Relaxed structures: amorphous Ge37Sb24Se39

A learned potential made each cell by melting and quenching, and DFT then relaxed it at 0 K.

A cell of the glass, with its volume free (Ge37Sb24Se39), relaxed in r2SCAN+rVV10:
100
Lattice="14.0395 0 0 0 14.0395 0 0 0 14.0395" pbc="T T T"
Se 2.403 6.098 0.211
Sb 12.589 9.67 0.195
Ge 8.111 3.212 0.268
Ge 8.39 0.762 0.409
Sb 12.557 13.316 0.652
Ge 4.66 3.011 0.933
Se 2.271 13.793 0.936
Ge 6.365 6.741 1.012
Ge 0.378 4.913 1.214
Sb 6.443 13.194 1.305
Ge 4.311 5.429 1.467
Ge 10.5 0.611 1.65
Se 11.365 2.915 1.734
Sb 9.351 9.063 1.725
Sb 0.289 1.251 1.842
Ge 8.065 5.13 1.765
Sb 10.459 6.348 1.792
Sb 13.559 7.537 1.88
Sb 2.328 8.703 2.004
Sb 4.747 10.605 2.273
Ge 12.633 11.291 2.349
Ge 6.713 8.704 2.582
Se 5.984 1.969 2.708
Ge 8.365 12.264 3.172
Sb 0.897 10.683 3.686
Ge 2.608 13.275 3.815
Se 9.659 0.249 3.865
Se 2.703 3.386 3.909
Ge 4.024 5.5 3.868
Sb 10.652 10.364 3.935
Sb 8.137 4.189 4.221
Se 0.511 0.498 4.378
Ge 4.186 1.446 4.36
Sb 12.935 8.492 4.468
Se 13.814 4.739 4.578
Sb 9.965 6.447 4.604
Sb 2.334 7.423 4.608
Ge 4.909 11.04 4.903
Sb 6.644 7.86 5.23
Ge 5.984 5.299 5.322
Se 7.123 11.862 5.32
Ge 11.74 4.819 5.689
Ge 1.155 3.185 5.977
Se 3.374 12.612 6.134
Se 11.33 2.494 6.21
Sb 13.267 12.141 6.217
Sb 4.191 8.864 6.326
Ge 8.767 2.117 6.367
Ge 1.617 10.777 6.44
Se 5.272 1.992 6.631
Se 2.682 5.062 7.183
Se 9.761 11.576 7.442
Ge 8.111 8.493 7.53
Ge 5.273 4.426 7.608
Se 0.422 8.083 7.652
Sb 12.273 9.631 7.725
Se 8.507 4.095 7.893
Se 12 5.753 7.907
Ge 3.159 1.504 8.096
Ge 10.359 7.511 8.257
Se 13.068 13.615 8.375
Ge 10.765 3.284 8.665
Sb 6.545 13.461 8.672
Se 6.384 7.38 8.841
Se 9.423 0.977 8.893
Ge 10.816 13.12 8.894
Ge 8.93 10.199 9.37
Se 4.029 13.528 9.404
Se 0.089 3.353 9.531
Ge 2.19 4.524 9.466
Se 6.54 11.044 9.775
Se 3.849 2.925 10.049
Ge 0.97 8.196 9.963
Se 2.179 10.305 10.026
Ge 12.468 10.415 10.356
Sb 7.113 5.527 10.5
Se 2.602 6.531 10.668
Sb 6.898 1.375 10.83
Sb 9.937 6.532 10.768
Se 10.668 11.884 11.007
Se 1.365 13.769 10.961
Ge 0.486 11.467 11.284
Ge 0.269 1.816 11.41
Sb 12.771 8.048 11.466
Ge 4.604 0.247 11.758
Se 12.023 1.485 11.949
Se 8.85 0.329 12.155
Ge 6.039 10.898 12.211
Se 8.992 8.453 12.282
Se 5.008 8.787 12.304
Se 9.513 4.037 12.525
Ge 6.856 7.271 12.614
Se 4.101 12.128 12.665
Se 1.593 3.006 13.003
Se 6.083 3.377 13.032
Se 13.08 5.151 13.102
Ge 11.604 3.363 13.41
Ge 3.283 1.417 13.608
Se 0.874 10.754 13.568
Se 7.694 11.314 13.806

A cell of the glass, with its volume free (Ge37Sb24Se39), relaxed in r2SCAN+rVV10:
100
Lattice="14.0583 0 0 0 14.0583 0 0 0 14.0583" pbc="T T T"
Ge 1 9.313 0.135
Se 8.86 11.373 0.113
Ge 8.111 1.956 0.193
Se 7.578 4.475 0.448
Se 11.046 2.23 0.57
Ge 5.391 13.052 0.643
Se 0.404 1.119 0.747
Sb 13.407 6.347 0.751
Se 8.542 7.923 0.824
Ge 13.956 11.207 1.254
Sb 3.879 6.351 1.375
Sb 2.856 13.969 1.365
Sb 9.735 5.814 1.833
Sb 11.544 10.161 1.958
Sb 1.503 7.692 2.214
Ge 12.721 1.735 2.549
Se 12.039 7.708 2.609
Se 2.861 3.543 2.77
Se 6.611 13.178 2.779
Se 3.665 10.436 2.915
Ge 9.239 12.928 2.855
Sb 7.643 8.937 3.111
Sb 1.544 12.076 3.161
Se 12.209 13.329 3.214
Se 6.645 2.799 3.343
Se 13.468 4.85 3.682
Se 4.852 6.546 3.893
Ge 9.649 10.594 3.871
Se 10.314 3.193 3.985
Ge 4.769 4.122 4.081
Ge 5.092 11.888 4.18
Sb 8.332 6.412 4.421
Se 0.894 1.501 4.769
Ge 1.401 3.918 4.775
Ge 8.316 2.461 5.067
Ge 11.812 4.581 5.428
Se 3.804 13.471 5.423
Sb 8.973 13.927 5.359
Ge 1.857 6.402 5.532
Ge 11.648 13.47 5.547
Se 13.916 10.43 5.691
Se 6.518 10.674 5.651
Sb 10.776 7.079 5.821
Se 4.279 3.308 6.258
Ge 13.262 1.063 6.425
Sb 9.837 9.872 6.48
Ge 6.315 6.869 6.616
Se 3.274 9.374 6.734
Ge 12.017 11.363 6.886
Ge 7.262 12.56 7.061
Ge 3.844 6.969 7.204
Se 8.035 3.128 7.304
Ge 6.061 4.517 7.329
Ge 12.65 3.219 7.412
Se 0.272 6.896 7.416
Ge 0.882 9.172 7.416
Sb 4.718 13.293 7.842
Se 0.669 13.78 7.834
Se 0.844 3.694 8.105
Ge 9.976 6.437 8.349
Ge 2.332 1.622 8.368
Ge 4.438 10.614 8.607
Ge 7.585 7.194 8.691
Sb 8.812 11.271 8.848
Se 10.781 0.151 9.046
Sb 12.749 12.55 9.331
Sb 10.907 3.729 9.422
Se 11.146 8.302 9.503
Se 5.415 4.059 9.591
Se 0.593 9.98 9.639
Sb 6.702 9.518 9.733
Se 3.262 7.36 10.035
Ge 2.885 9.748 10.419
Sb 12.516 1.469 10.646
Sb 12.753 5.606 10.61
Ge 6.773 5.791 10.592
Sb 2.102 4.279 10.885
Se 2.585 1.706 10.954
Se 7.881 13.221 11.163
Ge 5.278 1.224 11.366
Sb 9.409 8.157 11.436
Se 4.357 12.893 11.393
Se 8.419 2.319 11.759
Ge 4.859 6.764 11.843
Se 11.48 11.299 11.759
Se 0.731 12.758 11.96
Ge 8.383 4.627 12.191
Se 13.957 3.908 12.28
Ge 9.851 12.847 12.523
Sb 10.694 5.912 12.634
Sb 6.51 11.535 12.683
Se 3.827 4.787 12.834
Se 13.444 8.123 12.858
Ge 2.993 9.96 12.945
Ge 11.475 0.615 12.98
Ge 2.749 12.434 13.187
Ge 10.639 9.543 13.415
Sb 5.099 8.588 13.846
Ge 13.366 13.216 13.848
Se 5.459 1.357 13.887

A cell of the glass, with its volume free (Ge37Sb24Se39), relaxed in r2SCAN+rVV10:
100
Lattice="14.0765 0 0 0 14.0765 0 0 0 14.0765" pbc="T T T"
Se 2.914 8.438 0.216
Ge 7.379 11.868 0.154
Se 1.166 13.261 0.231
Se 11.563 11.216 0.455
Sb 13.021 7.376 0.829
Ge 10.345 7.123 0.976
Ge 11.98 13.693 1.092
Ge 6.669 4.83 1.311
Se 6.861 8.639 1.275
Ge 9.13 4.983 1.435
Sb 4.012 13.554 1.491
Sb 0.378 4.968 1.615
Ge 13.412 10.182 1.706
Se 6.407 2.542 2.013
Se 9.828 0.386 2.151
Sb 9.298 9.311 2.24
Se 1.748 2.019 2.456
Se 6.475 13.362 2.469
Ge 3.236 8.864 2.572
Ge 3.518 11.296 3.05
Se 3.317 5.048 3.08
Ge 5.497 5.806 3.234
Ge 5.547 8.214 3.235
Se 9.646 4.029 3.596
Se 13.108 13.33 3.63
Se 11.912 10.04 3.692
Sb 1.377 7.343 3.834
Ge 7.547 3.01 4.028
Ge 3.604 0.866 4.117
Ge 0.275 1.334 4.083
Ge 5.665 11.96 4.199
Se 8.937 7.607 4.268
Sb 10.526 13.613 4.413
Se 12.918 3.145 4.541
Se 1.831 11.569 4.703
Se 7.773 11.073 4.907
Ge 13.619 8.966 5
Ge 6.988 8.852 5.159
Se 6.255 4.672 5.277
Se 12.295 6.861 5.493
Se 7.687 1.235 5.563
Sb 3.766 3.195 5.554
Ge 11.514 1.622 5.756
Se 1.786 0.89 5.89
Se 4.994 13.348 6.063
Sb 2.471 6.962 6.491
Ge 10.18 7.896 6.493
Se 4.307 9.642 6.658
Ge 3.261 11.769 6.654
Sb 1.086 4.469 7.113
Ge 9.531 5.475 7.235
Sb 10.755 10.56 7.204
Sb 13.636 10.299 7.299
Se 12.657 0.265 7.431
Se 10.233 2.856 7.358
Se 7.327 8.174 7.393
Ge 7.033 2.453 7.743
Ge 13.141 6.181 7.725
Se 4.656 2.075 7.799
Ge 0.618 8.025 8.168
Ge 4.876 6.024 8.34
Ge 7.295 4.904 8.464
Se 8.158 12.96 8.639
Ge 5.77 9.698 8.722
Sb 1.532 12.369 8.697
Ge 11.644 1.79 9.015
Se 11.108 6.028 9.068
Sb 2.972 4.365 9.52
Se 10.19 9.902 9.63
Ge 7.782 1.029 9.675
Sb 13.869 3.05 9.665
Se 4.863 7.767 10.028
Se 2.748 0.233 10.133
Ge 1.31 8.184 10.522
Ge 9.188 11.882 10.498
Ge 9.954 1.52 10.734
Sb 13.014 12.705 10.697
Se 7.707 4.553 10.828
Sb 2.481 10.607 10.84
Ge 0.554 0.806 10.982
Se 13.071 8.784 11.062
Sb 5.303 12.235 11.076
Ge 1.802 5.87 11.451
Ge 6.31 0.64 11.648
Sb 4.779 2.943 11.656
Sb 10.215 4.057 11.687
Se 7.441 10.755 11.729
Ge 13.627 4.73 11.783
Sb 10.597 13.513 12.22
Ge 12.398 6.896 12.347
Se 10.007 7.212 12.648
Sb 0.307 11.253 12.731
Sb 5.652 5.391 12.979
Ge 1.07 1.409 13.298
Se 7.801 0.167 13.452
Se 3.173 2.55 13.695
Se 4.889 11.69 13.658
Sb 13.126 3.114 13.914
Se 9.573 3.152 14.033
Sb 2.802 5.8 14.014

A cell of the glass, with its volume free (Ge37Sb24Se39), relaxed in r2SCAN+rVV10:
100
Lattice="14.0404 0 0 0 14.0404 0 0 0 14.0404" pbc="T T T"
Ge 1.604 0.527 0.199
Se 7.584 1.688 0.258
Ge 0.953 9.139 0.328
Sb 10.161 2.298 0.387
Se 10.776 12.192 0.55
Se 0.216 12.798 1.022
Ge 9.293 4.729 1.111
Ge 6.898 5.454 1.329
Se 12.448 6.96 1.272
Ge 3.411 3.782 1.47
Sb 1.272 5.406 1.679
Ge 10.84 9.975 1.823
Ge 8.442 12.699 1.882
Se 7.004 7.741 2.125
Se 5.483 13.134 2.138
Ge 11.773 0.029 2.241
Ge 2.447 1.621 2.338
Sb 4.592 10.664 2.314
Se 5.464 4.105 2.698
Se 0.538 9.386 2.703
Ge 12.588 4.768 2.908
Se 9.401 0.463 3.247
Se 10.108 5.099 3.332
Ge 11.143 7.646 3.379
Se 9.067 10.761 3.47
Ge 3.808 13.999 3.696
Ge 1.142 7.28 3.776
Sb 2.282 11.787 3.779
Se 12.614 12.365 3.838
Se 12.401 2.341 4.214
Ge 0.803 2.067 4.285
Ge 6.322 7.921 4.468
Se 13.043 6.493 4.761
Se 5.847 10.255 4.777
Ge 10.745 11.704 5.085
Se 4.477 6.61 5.311
Sb 7.806 3.8 5.354
Se 1.888 3.898 5.364
Se 0.774 0.088 5.628
Se 8.428 7.34 5.551
Ge 2.568 8.091 5.729
Se 11.74 9.536 5.712
Ge 4.523 0.661 6.015
Sb 8.764 1.057 6.05
Sb 3.461 10.628 6.2
Se 5.356 2.946 6.288
Ge 11.287 2.064 6.492
Se 10.769 4.481 6.502
Ge 9.762 8.83 6.918
Se 8.329 10.715 7.238
Se 5.906 13.141 7.202
Ge 9.934 12.603 7.374
Sb 2.382 0.517 7.658
Ge 1.806 3.12 7.674
Se 1.519 7.331 7.726
Se 0.91 11.123 7.652
Sb 7.286 5.208 7.876
Ge 13.596 8.964 8.141
Ge 13.054 1.148 8.159
Sb 6.018 7.684 8.428
Se 8.503 1.996 8.629
Se 13.756 3.492 8.706
Ge 5.991 2.995 8.759
Se 3.462 4.358 8.902
Sb 9.957 4.992 8.899
Se 11.671 11.604 8.878
Sb 10.583 7.834 9.26
Sb 5.16 0.237 9.467
Se 4.115 10.644 9.86
Ge 1.764 10.921 9.893
Sb 7.729 10.917 10.135
Ge 7.774 0.447 10.364
Sb 3.825 7.497 10.47
Sb 7.917 8.029 10.584
Sb 11.997 1.123 10.721
Se 0.508 9.076 10.806
Ge 10.318 11.268 10.826
Sb 2.287 5.118 11.149
Se 1.218 12.88 11.14
Ge 4.852 12.406 11.437
Sb 10.317 3.187 11.648
Se 7.423 4.668 11.587
Ge 11.041 9.088 11.949
Sb 12.084 5.435 12.009
Sb 9.898 13.674 11.986
Sb 0.5 1.971 12.119
Ge 7.044 2.235 12.062
Se 4.632 1.908 12.266
Se 5.348 7.803 12.604
Se 6.761 11.608 12.612
Ge 13.249 9.961 12.725
Ge 13.04 12.516 12.926
Ge 3.9 4.052 13.041
Ge 2.893 12.751 12.969
Ge 5.85 5.553 13.141
Se 2.962 10.449 13.77
Sb 13.302 3.702 13.943
Ge 10.512 6.506 13.945
Sb 9.188 8.83 13.912
Se 2.229 7.112 14.012

A cell of the glass, with its volume free (Ge37Sb24Se39), relaxed in r2SCAN+rVV10:
100
Lattice="14.0895 0 0 0 14.0895 0 0 0 14.0895" pbc="T T T"
Ge 1.925 11.615 0
Sb 6.811 1.385 0.14
Ge 12.538 12.612 0.051
Ge 5.889 7.561 0.19
Se 5.911 10.651 0.157
Ge 2.14 7.073 0.394
Ge 3.17 4.782 0.452
Ge 1.136 1.598 0.584
Se 9.23 0.388 0.773
Ge 13.365 3.173 1.206
Se 5.136 0.039 1.71
Ge 2.672 13.587 1.839
Se 8.208 6.649 1.943
Ge 9.828 4.666 2.028
Se 13.989 5.392 1.959
Se 11.357 7.859 2.054
Ge 6.511 5.034 2.318
Ge 4.231 7.751 2.331
Sb 13.774 9.07 2.26
Se 2.774 9.76 2.31
Se 12.815 13.124 2.362
Se 3.276 3.689 2.565
Se 7.913 3.113 2.718
Se 11.772 2.24 2.769
Sb 9.812 10.169 3.326
Sb 7.325 12.852 3.401
Ge 12.36 11.049 3.454
Ge 3.409 11.747 3.542
Se 6.171 8.99 3.727
Ge 4.478 5.484 3.751
Se 1.058 0.638 4.192
Ge 11.486 7.165 4.346
Sb 0.58 4.952 4.411
Se 10.435 5.036 4.63
Ge 5.554 11.241 4.6
Ge 12.381 3.553 4.66
Sb 6.359 1.072 4.854
Se 9.091 11.945 5.26
Se 13.603 7.09 5.422
Ge 5.732 4.166 5.536
Se 10.189 8.732 5.505
Sb 2.719 2.159 5.561
Se 2.283 11.23 5.584
Sb 10.61 0.219 5.698
Se 7.377 5.966 5.685
Ge 6.146 7.932 5.907
Ge 0.681 12.988 5.866
Sb 12.921 11.079 6.086
Se 4.241 0.229 6.493
Se 3.858 7.683 6.511
Se 12.219 2.399 6.685
Ge 8.18 0.687 6.769
Ge 5.556 11.142 7.241
Se 7.226 9.334 7.479
Se 8.087 2.987 7.59
Se 4.464 4.373 7.633
Ge 11.445 12.695 7.654
Sb 1.046 2.684 7.898
Ge 0.941 0.044 8.024
Sb 9.136 6.45 8.425
Sb 1.242 10.735 8.585
Sb 7.319 12.902 8.597
Ge 4.362 6.74 8.738
Ge 5.893 2.662 8.889
Sb 13.457 8.551 8.928
Sb 3.898 9.668 9.026
Sb 3.38 13.933 9.117
Sb 10.177 3.863 9.31
Ge 9.791 11.764 9.266
Ge 13.166 13.324 9.328
Se 2.103 6.251 9.41
Se 2.915 2.258 9.794
Ge 6.801 6.643 9.85
Se 12.183 5.707 10.045
Ge 10.448 7.394 10.563
Sb 7.913 0.988 10.678
Sb 11.515 9.873 10.67
Se 6.321 4.376 10.772
Ge 1.387 8.181 10.842
Sb 12.217 1.126 10.917
Ge 0.075 11.54 10.857
Se 4.649 11.214 10.982
Ge 10.084 13.518 11.109
Sb 13.973 4.394 11.724
Sb 8.646 3.656 11.82
Se 1.625 13.172 12.025
Ge 7.271 7.81 12.117
Sb 7.492 10.558 12.111
Se 6.067 0.006 12.187
Se 0.255 6.788 12.746
Se 9.447 6.921 12.685
Se 3.852 7.852 12.712
Ge 13.803 0.335 12.997
Se 2.223 3.129 13.058
Ge 3.839 10.307 13.066
Se 12.032 3.855 13.391
Ge 10.16 12.769 13.461
Sb 13.627 10.201 13.635
Se 9.528 10.489 13.795
Se 5.614 4.958 14.078

A cell of the glass, with its volume free (Ge37Sb24Se39), relaxed in r2SCAN+rVV10:
100
Lattice="14.1326 0 0 0 14.1326 0 0 0 14.1326" pbc="T T T"
Ge 1.71 0.484 0.168
Ge 9.4 8.266 0.25
Sb 11.724 4.019 0.495
Se 13.083 6.315 0.456
Ge 4.721 4.845 0.615
Se 7.039 8.533 0.603
Sb 7.647 0.497 0.729
Se 9.988 1.578 0.748
Sb 13.299 12.529 1.069
Se 7.119 4.511 1.594
Sb 1.242 5.224 1.911
Ge 4.247 6.839 2.066
Se 13.157 1.77 2.214
Sb 2.803 9.281 2.187
Sb 10.678 12.459 2.165
Sb 5.984 2.245 2.423
Se 10.277 7.666 2.373
Se 5.302 12.548 2.529
Se 2.486 1.114 2.616
Ge 12.274 9.093 2.583
Ge 10.823 0.938 3.057
Se 3.583 4.713 3.304
Sb 0.637 7.757 3.277
Ge 13.058 4.036 3.385
Ge 3.215 13.162 3.517
Se 1.554 11.528 3.56
Se 5.915 7.517 3.76
Se 8.169 10.371 3.929
Ge 0.315 0.786 4.144
Ge 4.49 9.434 4.275
Sb 12.061 11.237 4.326
Se 8.216 14.075 4.375
Se 10.436 3.354 4.597
Sb 6.08 11.585 4.882
Sb 7.225 2.273 5.11
Se 11.826 7 5.27
Se 0.11 3.003 5.389
Ge 4.12 6.21 5.429
Sb 9.513 5.749 5.46
Ge 9.721 11.04 5.629
Se 11.979 0.082 5.818
Se 3.547 13.564 5.844
Ge 1.116 8.149 5.922
Sb 4.428 1.908 6.056
Se 6.118 4.908 6.216
Ge 9.705 13.479 6.162
Se 3.327 9.058 6.381
Ge 11.897 2.584 6.485
Sb 13.816 10.145 6.937
Se 7.677 8.11 6.953
Se 2.621 4.681 7.191
Ge 11.775 8.367 7.241
Ge 9.567 9.497 7.534
Ge 1.154 6.469 7.761
Se 9.023 0.542 8.116
Sb 9.756 4.906 8.235
Se 11.837 12.094 8.525
Se 13.555 5.058 8.624
Se 6.118 11.646 8.58
Ge 4.966 1.52 8.719
Ge 5.913 4.933 8.65
Se 2.505 12.68 8.772
Ge 7.77 6.605 8.879
Ge 11.723 6.572 8.896
Se 6.913 2.832 9.318
Sb 11.348 0.331 9.421
Ge 3.493 4.849 9.504
Ge 4.657 13.268 9.548
Ge 0.096 9.776 9.593
Se 3.961 8.765 9.702
Ge 1.728 7.849 9.773
Ge 9.34 10.072 9.92
Se 3.092 2.425 9.987
Sb 7.928 12.369 10.3
Ge 1.365 11.66 10.625
Ge 8.082 8.113 10.809
Sb 11.89 10.641 10.794
Se 10.662 3.369 10.954
Se 0.235 13.789 11.133
Sb 12.036 7.653 11.305
Se 10.402 13.561 11.711
Sb 2.254 6.367 11.953
Ge 4.601 12.69 12.011
Sb 13.118 3.203 12.09
Ge 3.759 8.719 12.128
Se 5.963 5.577 12.345
Ge 13.766 5.891 12.324
Ge 9.702 7.007 12.305
Ge 6.243 8.106 12.524
Se 6.667 11.613 12.539
Ge 3.925 2.818 12.6
Se 7.046 1.867 12.695
Ge 9.91 4.67 12.783
Sb 2.671 11.1 12.908
Sb 12.592 0.116 13
Ge 7.629 4.067 13.368
Se 4.199 0.423 13.58
Se 1.61 2.902 13.701
Se 10.235 10.396 13.707
Sb 12.789 9.904 14.12
